Relaxed structures from a DFT study of these cases:
- MoOF4 adsorbed on a full inhibitor layer of aniline (bound by aniline → C6H6N* + ½ H2; 4.5 per nm²) on bare TiN(100)
- the reaction MoOF4 → MoOF3* + F* at a full inhibitor layer of aniline (bound by aniline → C6H6N* + ½ H2; 4.5 per nm²) on bare TiN(100)
- the reaction [C6H6N]* + MoOF4 → F* + [C6H6N]MoOF3* at a full inhibitor layer of aniline (bound by aniline → C6H6N* + ½ H2; 4.5 per nm²) on bare TiN(100)
- MoOF4 adsorbed on a full inhibitor layer of aniline (bound by aniline → C6H6N* + ½ H2; 4.5 per nm²), less one molecule per cell, on bare TiN(100)
- the reaction MoOF4 → MoOF3* + F* at a full inhibitor layer of aniline (bound by aniline → C6H6N* + ½ H2; 4.5 per nm²), less one molecule per cell, on bare TiN(100)

They can include metastable forms and reference structures, such as a clean host or a free molecule. Learned potentials proposed many of the starting structures, and made any amorphous part.

A slab (C48F4H48MoN88OTi80), relaxed in r2SCAN+rVV10 with the first 80 atoms held:
270
Lattice="13.3585 0 0 0 13.3585 0 0 0 30" pbc="T T F"
N 0 0 6
N 6.679 0 6
Ti 4.676 0.668 6
Ti 11.355 0.668 6
N 2.672 1.336 6
N 9.351 1.336 6
Ti 0.668 2.004 6
Ti 7.347 2.004 6
N 5.343 2.672 6
N 12.023 2.672 6
Ti 3.34 3.34 6
Ti 10.019 3.34 6
N 1.336 4.008 6
N 8.015 4.008 6
Ti 6.011 4.676 6
Ti 12.691 4.676 6
N 4.008 5.343 6
N 10.687 5.343 6
Ti 2.004 6.011 6
Ti 8.683 6.011 6
N 0 6.679 6
N 6.679 6.679 6
Ti 4.676 7.347 6
Ti 11.355 7.347 6
N 2.672 8.015 6
N 9.351 8.015 6
Ti 0.668 8.683 6
Ti 7.347 8.683 6
N 5.343 9.351 6
N 12.023 9.351 6
Ti 3.34 10.019 6
Ti 10.019 10.019 6
N 1.336 10.687 6
N 8.015 10.687 6
Ti 6.011 11.355 6
Ti 12.691 11.355 6
N 4.008 12.023 6
N 10.687 12.023 6
Ti 2.004 12.691 6
Ti 8.683 12.691 6
Ti 0 0 8.112
Ti 6.679 0 8.112
N 4.676 0.668 8.112
N 11.355 0.668 8.112
Ti 2.672 1.336 8.112
Ti 9.351 1.336 8.112
N 0.668 2.004 8.112
N 7.347 2.004 8.112
Ti 5.343 2.672 8.112
Ti 12.023 2.672 8.112
N 3.34 3.34 8.112
N 10.019 3.34 8.112
Ti 1.336 4.008 8.112
Ti 8.015 4.008 8.112
N 6.011 4.676 8.112
N 12.691 4.676 8.112
Ti 4.008 5.343 8.112
Ti 10.687 5.343 8.112
N 2.004 6.011 8.112
N 8.683 6.011 8.112
Ti 0 6.679 8.112
Ti 6.679 6.679 8.112
N 4.676 7.347 8.112
N 11.355 7.347 8.112
Ti 2.672 8.015 8.112
Ti 9.351 8.015 8.112
N 0.668 8.683 8.112
N 7.347 8.683 8.112
Ti 5.343 9.351 8.112
Ti 12.023 9.351 8.112
N 3.34 10.019 8.112
N 10.019 10.019 8.112
Ti 1.336 10.687 8.112
Ti 8.015 10.687 8.112
N 6.011 11.355 8.112
N 12.691 11.355 8.112
Ti 4.008 12.023 8.112
Ti 10.687 12.023 8.112
N 2.004 12.691 8.112
N 8.683 12.691 8.112
Ti 4.7 0.65 10.222
Ti 11.379 0.65 10.222
N 2.678 1.329 10.238
N 9.357 1.329 10.239
Ti 0.67 2.003 10.23
Ti 7.35 2.003 10.23
N 5.338 2.678 10.243
N 12.017 2.679 10.242
Ti 3.311 3.355 10.222
Ti 9.99 3.355 10.222
Ti 6.056 4.688 10.229
Ti 12.736 4.688 10.229
N 4.007 5.343 10.249
N 10.687 5.343 10.249
Ti 1.961 6.003 10.222
Ti 8.64 6.004 10.222
Ti 4.7 7.33 10.222
Ti 11.378 7.33 10.223
N 2.678 8.008 10.239
N 9.357 8.008 10.238
Ti 0.67 8.682 10.23
Ti 7.35 8.682 10.23
N 5.338 9.358 10.243
N 12.017 9.358 10.242
Ti 3.311 10.034 10.223
Ti 9.99 10.034 10.223
Ti 6.056 11.367 10.229
Ti 12.736 11.367 10.23
N 10.687 12.022 10.25
Ti 1.961 12.683 10.222
Ti 8.64 12.683 10.222
N 6.677 0.007 10.257
N 13.356 0.007 10.257
N 1.338 4.001 10.254
N 8.018 4.002 10.253
N 6.677 6.686 10.257
N 13.356 6.686 10.258
N 1.338 10.681 10.254
N 8.017 10.681 10.254
N 4.008 12.022 10.25
Ti 2.664 1.341 12.226
Ti 9.342 1.342 12.228
Ti 5.352 2.662 12.224
Ti 12.03 2.663 12.224
Ti 4.002 5.345 12.24
Ti 10.682 5.346 12.239
Ti 2.663 8.02 12.227
Ti 9.34 8.02 12.228
Ti 5.351 9.342 12.225
Ti 12.03 9.342 12.224
Ti 4.002 12.024 12.24
Ti 10.682 12.025 12.241
N 4.646 0.668 12.327
N 11.325 0.669 12.326
N 0.671 2.005 12.332
N 7.351 2.006 12.331
N 3.362 3.33 12.334
N 10.041 3.332 12.332
N 6.005 4.68 12.338
N 12.685 4.68 12.339
N 2.015 6.016 12.325
N 8.694 6.016 12.325
N 4.645 7.348 12.327
N 11.325 7.348 12.327
N 0.671 8.684 12.333
N 7.349 8.685 12.332
N 3.361 10.011 12.335
N 10.041 10.011 12.332
N 6.005 11.358 12.342
N 12.685 11.359 12.339
N 2.016 12.695 12.325
N 8.695 12.695 12.326
Ti 1.37 4.002 12.542
Ti 8.051 4.005 12.545
Ti 6.649 6.671 12.533
Ti 13.331 6.671 12.531
Ti 1.37 10.682 12.544
Ti 8.05 10.682 12.548
Ti 6.653 13.347 12.534
Ti 13.331 13.35 12.534
H 2.832 1.733 14.431
H 9.57 1.767 14.413
H 2.879 8.439 14.433
H 9.597 8.45 14.387
N 6.587 0.16 14.487
N 13.253 0.163 14.49
N 1.437 4.04 14.497
N 8.125 4.042 14.496
N 6.576 6.839 14.49
N 13.264 6.842 14.492
N 1.436 10.717 14.499
N 8.123 10.705 14.5
H 5.146 4.567 14.596
H 11.841 4.566 14.596
H 11.85 11.235 14.6
H 5.212 11.217 14.657
H 0.452 0.965 14.783
H 7.148 0.965 14.767
H 1.062 4.932 14.819
H 7.744 4.927 14.827
H 0.464 7.643 14.783
H 7.145 7.634 14.783
H 1.043 11.6 14.823
H 7.739 11.585 14.843
C 2.436 2.014 15.406
C 9.144 2.015 15.385
C 2.478 8.711 15.409
C 9.17 8.68 15.362
C 5.201 5.111 15.534
C 11.895 5.109 15.535
C 8.457 9.881 15.547
C 11.883 11.79 15.533
C 1.753 3.235 15.56
C 8.445 3.225 15.552
C 5.93 6.315 15.591
C 12.621 6.315 15.593
C 1.769 9.919 15.563
C 5.226 11.803 15.571
C 5.925 13.027 15.593
C 12.597 13.002 15.588
H 10.015 6.917 16.233
H 9.948 0.244 16.281
H 3.244 0.256 16.319
H 3.327 6.975 16.327
C 9.479 7.838 16.421
C 2.73 1.194 16.486
C 9.425 1.177 16.455
C 2.792 7.902 16.491
H 4.159 3.597 16.627
H 10.843 3.597 16.623
H 10.829 10.282 16.623
C 4.669 4.549 16.687
C 11.356 4.548 16.685
H 4.19 10.315 16.704
C 11.331 11.238 16.682
C 4.671 11.283 16.734
C 12.681 0.298 16.833
C 5.978 0.371 16.811
H 6.48 1.332 16.841
C 6.042 6.955 16.841
C 12.731 6.953 16.844
H 13.202 1.247 16.89
C 1.415 3.613 16.878
C 8.09 3.581 16.872
H 6.571 7.898 16.901
H 13.262 7.896 16.906
C 8.118 10.222 16.874
C 1.425 10.292 16.88
H 7.574 4.521 17.038
H 0.91 4.559 17.037
H 0.898 11.228 17.038
H 7.604 11.159 17.063
C 9.047 1.538 17.743
C 9.118 8.189 17.716
C 2.381 1.584 17.773
C 2.438 8.289 17.778
C 8.392 2.752 17.939
C 4.813 5.179 17.918
C 11.493 5.18 17.916
C 8.449 9.393 17.932
C 11.439 11.887 17.907
C 4.748 11.982 17.935
C 1.732 2.805 17.956
C 5.498 6.391 17.982
C 12.18 6.39 17.982
C 1.762 9.495 17.96
C 12.115 13.104 17.968
C 5.396 13.216 17.956
H 9.359 7.533 18.542
H 2.615 0.948 18.617
H 9.246 0.876 18.574
H 2.691 7.661 18.623
H 4.403 4.726 18.812
H 11.072 4.731 18.807
H 10.989 11.457 18.792
H 4.316 11.571 18.838
H 12.196 0.275 18.911
H 5.422 0.449 18.865
H 8.091 3.042 18.94
H 5.612 6.907 18.929
H 12.287 6.906 18.93
H 8.17 9.693 18.934
H 1.46 3.13 18.954
H 1.488 9.818 18.958
F 8.522 12.137 19.622
F 6.566 10.682 20.345
F 7.31 0.859 20.449
Mo 7.132 12.395 20.86
F 5.315 12.766 21.115
O 7.803 12.212 22.364

A slab (C48F4H48MoN88OTi80), relaxed in r2SCAN+rVV10 with the first 80 atoms held:
270
Lattice="13.3585 0 0 0 13.3585 0 0 0 30" pbc="T T F"
N 0 0 6
N 6.679 0 6
Ti 4.676 0.668 6
Ti 11.355 0.668 6
N 2.672 1.336 6
N 9.351 1.336 6
Ti 0.668 2.004 6
Ti 7.347 2.004 6
N 5.343 2.672 6
N 12.023 2.672 6
Ti 3.34 3.34 6
Ti 10.019 3.34 6
N 1.336 4.008 6
N 8.015 4.008 6
Ti 6.011 4.676 6
Ti 12.691 4.676 6
N 4.008 5.343 6
N 10.687 5.343 6
Ti 2.004 6.011 6
Ti 8.683 6.011 6
N 0 6.679 6
N 6.679 6.679 6
Ti 4.676 7.347 6
Ti 11.355 7.347 6
N 2.672 8.015 6
N 9.351 8.015 6
Ti 0.668 8.683 6
Ti 7.347 8.683 6
N 5.343 9.351 6
N 12.023 9.351 6
Ti 3.34 10.019 6
Ti 10.019 10.019 6
N 1.336 10.687 6
N 8.015 10.687 6
Ti 6.011 11.355 6
Ti 12.691 11.355 6
N 4.008 12.023 6
N 10.687 12.023 6
Ti 2.004 12.691 6
Ti 8.683 12.691 6
Ti 0 0 8.112
Ti 6.679 0 8.112
N 4.676 0.668 8.112
N 11.355 0.668 8.112
Ti 2.672 1.336 8.112
Ti 9.351 1.336 8.112
N 0.668 2.004 8.112
N 7.347 2.004 8.112
Ti 5.343 2.672 8.112
Ti 12.023 2.672 8.112
N 3.34 3.34 8.112
N 10.019 3.34 8.112
Ti 1.336 4.008 8.112
Ti 8.015 4.008 8.112
N 6.011 4.676 8.112
N 12.691 4.676 8.112
Ti 4.008 5.343 8.112
Ti 10.687 5.343 8.112
N 2.004 6.011 8.112
N 8.683 6.011 8.112
Ti 0 6.679 8.112
Ti 6.679 6.679 8.112
N 4.676 7.347 8.112
N 11.355 7.347 8.112
Ti 2.672 8.015 8.112
Ti 9.351 8.015 8.112
N 0.668 8.683 8.112
N 7.347 8.683 8.112
Ti 5.343 9.351 8.112
Ti 12.023 9.351 8.112
N 3.34 10.019 8.112
N 10.019 10.019 8.112
Ti 1.336 10.687 8.112
Ti 8.015 10.687 8.112
N 6.011 11.355 8.112
N 12.691 11.355 8.112
Ti 4.008 12.023 8.112
Ti 10.687 12.023 8.112
N 2.004 12.691 8.112
N 8.683 12.691 8.112
Ti 4.7 0.651 10.222
Ti 11.379 0.651 10.223
N 2.679 1.329 10.24
N 9.358 1.329 10.239
Ti 0.67 2.001 10.231
Ti 7.35 2.002 10.23
N 5.338 2.678 10.243
N 12.017 2.678 10.243
Ti 3.309 3.354 10.223
Ti 9.989 3.354 10.224
Ti 6.057 4.687 10.227
Ti 12.736 4.687 10.229
Ti 1.961 6.005 10.221
Ti 8.64 6.006 10.221
Ti 4.7 7.331 10.222
Ti 11.379 7.331 10.222
N 2.678 8.009 10.239
N 9.358 8.009 10.239
Ti 0.671 8.681 10.231
Ti 7.35 8.682 10.231
N 5.338 9.358 10.243
N 12.017 9.358 10.243
Ti 3.31 10.034 10.223
Ti 9.989 10.034 10.224
Ti 6.057 11.367 10.228
Ti 12.736 11.367 10.229
Ti 1.961 12.684 10.221
Ti 8.641 12.685 10.221
N 6.677 0.006 10.257
N 13.356 0.006 10.257
N 1.338 4.001 10.255
N 8.017 4.002 10.254
N 4.008 5.343 10.25
N 10.687 5.343 10.25
N 6.677 6.686 10.257
N 13.356 6.685 10.257
N 1.339 10.681 10.254
N 8.018 10.681 10.254
N 4.008 12.022 10.251
N 10.687 12.023 10.251
Ti 2.663 1.341 12.229
Ti 9.34 1.342 12.231
Ti 5.353 2.662 12.225
Ti 12.032 2.661 12.226
Ti 4.003 5.346 12.24
Ti 10.682 5.347 12.24
Ti 2.662 8.021 12.228
Ti 9.34 8.021 12.23
Ti 5.353 9.341 12.226
Ti 12.032 9.34 12.226
Ti 4.003 12.025 12.241
Ti 10.683 12.026 12.242
N 4.647 0.669 12.327
N 11.327 0.669 12.328
N 0.671 2.003 12.33
N 7.35 2.004 12.328
N 3.361 3.332 12.333
N 10.04 3.334 12.331
N 6.005 4.68 12.337
N 12.686 4.679 12.339
N 2.015 6.015 12.324
N 8.694 6.017 12.324
N 4.646 7.348 12.326
N 11.326 7.348 12.326
N 0.671 8.684 12.329
N 7.35 8.684 12.329
N 3.362 10.011 12.333
N 10.04 10.012 12.332
N 6.007 11.36 12.337
N 12.686 11.359 12.337
N 2.016 12.695 12.324
N 8.695 12.695 12.324
Ti 1.37 4.003 12.542
Ti 8.046 4.006 12.539
Ti 6.65 6.67 12.532
Ti 13.331 6.668 12.532
Ti 1.369 10.682 12.541
Ti 8.047 10.684 12.545
Ti 13.332 13.35 12.537
Ti 6.651 13.351 12.537
H 2.93 1.778 14.426
H 9.626 1.808 14.391
H 2.902 8.443 14.427
H 9.613 8.463 14.41
N 6.587 0.165 14.493
N 13.269 0.16 14.495
N 1.429 4.022 14.498
N 8.098 4.025 14.494
N 6.578 6.843 14.49
N 13.263 6.843 14.49
N 1.429 10.703 14.497
N 8.107 10.699 14.499
H 5.12 4.583 14.605
H 11.813 4.58 14.603
H 5.091 11.287 14.583
H 11.803 11.265 14.589
H 0.485 0.949 14.79
H 7.173 0.945 14.789
H 1.022 4.895 14.83
H 7.687 4.894 14.833
H 0.474 7.637 14.781
H 7.155 7.632 14.781
H 1.03 11.581 14.827
H 7.7 11.57 14.838
C 2.506 2.027 15.398
C 9.198 2.035 15.367
C 2.481 8.698 15.399
C 9.173 8.693 15.38
C 8.453 3.217 15.544
C 5.192 5.129 15.542
C 11.881 5.124 15.541
C 5.184 11.813 15.529
C 11.88 11.798 15.533
C 1.772 3.219 15.557
C 5.934 6.324 15.594
C 12.621 6.321 15.594
C 1.761 9.899 15.556
C 8.441 9.884 15.551
C 5.951 12.992 15.596
C 12.631 12.987 15.598
H 3.395 0.308 16.312
H 10.12 0.322 16.256
H 3.346 6.967 16.312
H 10.046 6.956 16.275
C 9.551 1.225 16.436
C 2.837 1.22 16.478
C 2.8 7.887 16.479
C 9.491 7.868 16.451
H 4.139 3.628 16.644
H 10.824 3.623 16.638
H 4.119 10.309 16.614
H 10.81 10.297 16.617
C 4.659 4.575 16.699
C 11.344 4.57 16.696
C 4.657 11.245 16.683
C 11.34 11.237 16.684
C 6.062 6.963 16.842
C 12.745 6.96 16.844
C 6.111 0.241 16.858
C 12.766 0.251 16.855
H 6.679 1.161 16.926
H 13.317 1.182 16.919
C 1.414 3.577 16.876
C 8.099 3.557 16.868
H 6.604 7.899 16.897
H 13.284 7.898 16.9
C 8.073 10.224 16.872
C 1.406 10.261 16.874
H 0.868 4.5 17.037
H 7.54 4.471 17.041
H 7.526 11.145 17.044
H 0.872 11.192 17.035
C 9.199 1.584 17.731
C 9.114 8.223 17.74
C 2.471 1.592 17.766
C 2.437 8.264 17.766
C 8.474 2.758 17.935
C 4.82 5.204 17.929
C 11.498 5.2 17.926
C 8.412 9.412 17.941
C 4.85 11.843 17.923
C 11.499 11.853 17.921
C 1.767 2.781 17.952
C 5.52 6.407 17.988
C 12.196 6.404 17.987
C 1.748 9.462 17.952
C 5.574 13.031 18
C 12.211 13.05 17.993
H 2.736 0.964 18.607
H 9.497 0.97 18.569
H 2.692 7.632 18.608
H 9.368 7.584 18.576
H 4.41 4.756 18.826
H 11.078 4.754 18.819
H 4.455 11.38 18.819
H 11.079 11.406 18.813
H 12.324 0.194 18.946
H 8.189 3.043 18.941
H 5.648 6.922 18.934
H 12.314 6.921 18.933
H 8.119 9.708 18.941
H 1.465 9.777 18.949
H 5.742 0.149 18.958
H 1.478 3.091 18.95
F 7.119 11.46 20.386
F 7.693 0.579 20.468
F 9.572 10.867 20.66
F 10.153 13.338 20.663
Mo 8.581 12.403 21.087
O 8.425 12.411 22.736

A slab (C48F4H48MoN88OTi80, net moment 0.5 μB), relaxed in r2SCAN+rVV10 with the first 80 atoms held:
270
Lattice="13.3585 0 0 0 13.3585 0 0 0 30" pbc="T T F"
N 0 0 6
N 6.679 0 6
Ti 4.676 0.668 6
Ti 11.355 0.668 6
N 2.672 1.336 6
N 9.351 1.336 6
Ti 0.668 2.004 6
Ti 7.347 2.004 6
N 5.343 2.672 6
N 12.023 2.672 6
Ti 3.34 3.34 6
Ti 10.019 3.34 6
N 1.336 4.008 6
N 8.015 4.008 6
Ti 6.011 4.676 6
Ti 12.691 4.676 6
N 4.008 5.343 6
N 10.687 5.343 6
Ti 2.004 6.011 6
Ti 8.683 6.011 6
N 0 6.679 6
N 6.679 6.679 6
Ti 4.676 7.347 6
Ti 11.355 7.347 6
N 2.672 8.015 6
N 9.351 8.015 6
Ti 0.668 8.683 6
Ti 7.347 8.683 6
N 5.343 9.351 6
N 12.023 9.351 6
Ti 3.34 10.019 6
Ti 10.019 10.019 6
N 1.336 10.687 6
N 8.015 10.687 6
Ti 6.011 11.355 6
Ti 12.691 11.355 6
N 4.008 12.023 6
N 10.687 12.023 6
Ti 2.004 12.691 6
Ti 8.683 12.691 6
Ti 0 0 8.112
Ti 6.679 0 8.112
N 4.676 0.668 8.112
N 11.355 0.668 8.112
Ti 2.672 1.336 8.112
Ti 9.351 1.336 8.112
N 0.668 2.004 8.112
N 7.347 2.004 8.112
Ti 5.343 2.672 8.112
Ti 12.023 2.672 8.112
N 3.34 3.34 8.112
N 10.019 3.34 8.112
Ti 1.336 4.008 8.112
Ti 8.015 4.008 8.112
N 6.011 4.676 8.112
N 12.691 4.676 8.112
Ti 4.008 5.343 8.112
Ti 10.687 5.343 8.112
N 2.004 6.011 8.112
N 8.683 6.011 8.112
Ti 0 6.679 8.112
Ti 6.679 6.679 8.112
N 4.676 7.347 8.112
N 11.355 7.347 8.112
Ti 2.672 8.015 8.112
Ti 9.351 8.015 8.112
N 0.668 8.683 8.112
N 7.347 8.683 8.112
Ti 5.343 9.351 8.112
Ti 12.023 9.351 8.112
N 3.34 10.019 8.112
N 10.019 10.019 8.112
Ti 1.336 10.687 8.112
Ti 8.015 10.687 8.112
N 6.011 11.355 8.112
N 12.691 11.355 8.112
Ti 4.008 12.023 8.112
Ti 10.687 12.023 8.112
N 2.004 12.691 8.112
N 8.683 12.691 8.112
Ti 4.701 0.65 10.222
Ti 11.379 0.65 10.222
N 2.679 1.329 10.239
N 9.358 1.329 10.239
Ti 0.67 2.003 10.23
Ti 7.35 2.003 10.23
N 5.338 2.678 10.243
N 12.017 2.678 10.243
Ti 3.312 3.355 10.222
Ti 9.99 3.355 10.222
Ti 6.057 4.687 10.228
Ti 12.736 4.687 10.229
N 4.008 5.343 10.25
N 10.687 5.343 10.25
Ti 1.961 6.004 10.221
Ti 8.64 6.005 10.221
Ti 4.7 7.33 10.222
Ti 11.378 7.33 10.222
N 2.678 8.009 10.239
N 9.357 8.009 10.238
Ti 0.67 8.682 10.23
Ti 7.35 8.682 10.23
N 5.338 9.357 10.243
N 12.017 9.357 10.243
Ti 3.311 10.034 10.222
Ti 9.99 10.034 10.222
Ti 6.057 11.366 10.228
Ti 12.736 11.367 10.229
Ti 1.961 12.683 10.221
Ti 8.64 12.683 10.221
N 6.677 0.006 10.257
N 13.356 0.006 10.257
N 1.339 4.001 10.254
N 8.018 4.002 10.253
N 6.677 6.686 10.258
N 13.356 6.686 10.258
N 1.339 10.681 10.254
N 8.018 10.681 10.254
N 4.008 12.022 10.251
N 10.687 12.022 10.251
Ti 2.664 1.342 12.227
Ti 9.342 1.342 12.229
Ti 5.352 2.662 12.225
Ti 12.031 2.663 12.225
Ti 4.002 5.345 12.241
Ti 10.682 5.346 12.24
Ti 2.663 8.021 12.228
Ti 9.34 8.021 12.23
Ti 5.351 9.342 12.226
Ti 12.031 9.341 12.225
Ti 4.002 12.025 12.242
Ti 10.682 12.025 12.242
N 4.646 0.668 12.325
N 11.325 0.669 12.324
N 0.671 2.005 12.33
N 7.351 2.006 12.329
N 3.362 3.331 12.332
N 10.042 3.332 12.33
N 6.005 4.68 12.336
N 12.685 4.68 12.337
N 2.016 6.016 12.324
N 8.694 6.017 12.323
N 4.645 7.348 12.325
N 11.325 7.348 12.326
N 0.671 8.684 12.33
N 7.35 8.685 12.33
N 3.361 10.011 12.333
N 10.041 10.012 12.33
N 6.005 11.358 12.339
N 12.685 11.359 12.337
N 2.016 12.695 12.324
N 8.696 12.695 12.324
Ti 1.37 4.003 12.541
Ti 8.051 4.006 12.545
Ti 6.649 6.67 12.533
Ti 13.331 6.67 12.532
Ti 1.37 10.682 12.543
Ti 8.05 10.683 12.548
Ti 6.653 13.346 12.534
Ti 13.331 13.35 12.534
H 2.836 1.735 14.43
H 9.575 1.768 14.412
H 2.881 8.439 14.434
H 9.602 8.452 14.385
N 6.584 0.162 14.484
N 13.251 0.163 14.488
N 1.437 4.039 14.495
N 8.125 4.04 14.494
N 6.574 6.841 14.489
N 13.262 6.842 14.491
N 1.434 10.715 14.497
N 8.121 10.703 14.498
H 5.142 4.568 14.596
H 11.838 4.566 14.595
H 11.848 11.234 14.598
H 5.206 11.218 14.652
H 0.451 0.964 14.782
H 7.147 0.964 14.767
H 1.061 4.93 14.819
H 7.742 4.925 14.826
H 0.463 7.643 14.783
H 7.144 7.634 14.783
H 1.04 11.598 14.822
H 7.735 11.582 14.842
C 2.437 2.012 15.405
C 9.144 2.013 15.383
C 2.477 8.71 15.409
C 9.169 8.678 15.359
C 5.199 5.113 15.534
C 11.893 5.109 15.534
C 8.456 9.879 15.546
C 11.88 11.79 15.531
C 1.752 3.233 15.559
C 8.445 3.223 15.551
C 5.928 6.316 15.59
C 12.62 6.313 15.593
C 1.768 9.916 15.562
C 5.22 11.805 15.566
C 5.918 13.027 15.59
C 12.594 13.001 15.587
H 10.017 6.916 16.23
H 9.946 0.241 16.278
H 3.246 0.255 16.317
H 3.328 6.974 16.328
C 9.478 7.836 16.418
C 2.73 1.192 16.484
C 9.423 1.174 16.453
C 2.791 7.901 16.491
H 4.157 3.598 16.628
H 10.84 3.597 16.623
H 10.825 10.283 16.622
C 11.354 4.547 16.684
C 4.666 4.551 16.687
H 4.184 10.315 16.699
C 11.327 11.239 16.68
C 4.665 11.284 16.729
C 12.68 0.297 16.831
C 5.975 0.37 16.808
H 6.48 1.329 16.839
C 6.041 6.956 16.84
C 12.73 6.952 16.843
H 13.202 1.246 16.888
C 1.412 3.609 16.876
C 8.087 3.576 16.87
H 6.571 7.899 16.899
H 13.262 7.895 16.904
C 8.114 10.218 16.872
C 1.42 10.289 16.879
H 7.571 4.516 17.036
H 0.907 4.556 17.035
H 0.893 11.224 17.035
H 7.6 11.155 17.061
C 9.042 1.532 17.74
C 9.115 8.186 17.713
C 2.38 1.582 17.771
C 2.436 8.288 17.778
C 8.386 2.747 17.937
C 4.812 5.182 17.918
C 11.492 5.18 17.915
C 8.447 9.39 17.93
C 11.435 11.888 17.905
C 4.747 11.98 17.931
C 1.73 2.801 17.954
C 5.497 6.393 17.982
C 12.179 6.389 17.981
C 1.759 9.493 17.959
C 12.112 13.104 17.967
C 5.394 13.214 17.954
H 9.357 7.53 18.539
H 2.616 0.945 18.615
H 9.235 0.868 18.571
H 2.69 7.661 18.623
H 4.403 4.728 18.812
H 11.069 4.731 18.806
H 10.982 11.46 18.79
H 4.32 11.568 18.836
H 12.192 0.275 18.909
H 5.429 0.439 18.867
H 8.084 3.033 18.937
H 5.612 6.909 18.929
H 12.286 6.905 18.929
H 8.167 9.692 18.932
H 1.459 3.126 18.953
H 1.486 9.817 18.957
F 8.548 12.134 19.599
F 6.586 10.679 20.321
F 7.335 0.861 20.425
Mo 7.16 12.392 20.854
F 5.336 12.768 21.096
O 7.832 12.204 22.358
